Relaxed crystal structures

Fe4Ni15Sn (P4/mmm), relaxed in r2SCAN:
{"group": "P4/mmm", "cell": {"a": 3.559, "c": 17.701}, "sites": [["Fe", "2g", 0, 0, 0.2063], ["Fe", "2g", 0, 0, 0.402], ["Ni", "1c", 0.5, 0.5, 0], ["Ni", "2e", 0, 0.5, 0.5], ["Ni", "2h", 0.5, 0.5, 0.2063], ["Ni", "2h", 0.5, 0.5, 0.4022], ["Ni", "4i", 0, 0.5, 0.1101], ["Ni", "4i", 0, 0.5, 0.3044], ["Sn", "1a", 0, 0, 0]]}

Fe4Ni15Sn (P4/m), relaxed in r2SCAN:
{"group": "P4/m", "cell": {"a": 7.946, "c": 3.553}, "sites": [["Sn", "1a", 0, 0, 0], ["Fe", "4j", 0.3999, 0.7968, 0], ["Ni", "4j", 0.3112, 0.1024, 0], ["Ni", "1c", 0.5, 0.5, 0], ["Ni", "4k", 0.2117, 0.8921, 0.5], ["Ni", "2f", 0, 0.5, 0.5], ["Ni", "4k", 0.5956, 0.6997, 0.5]]}
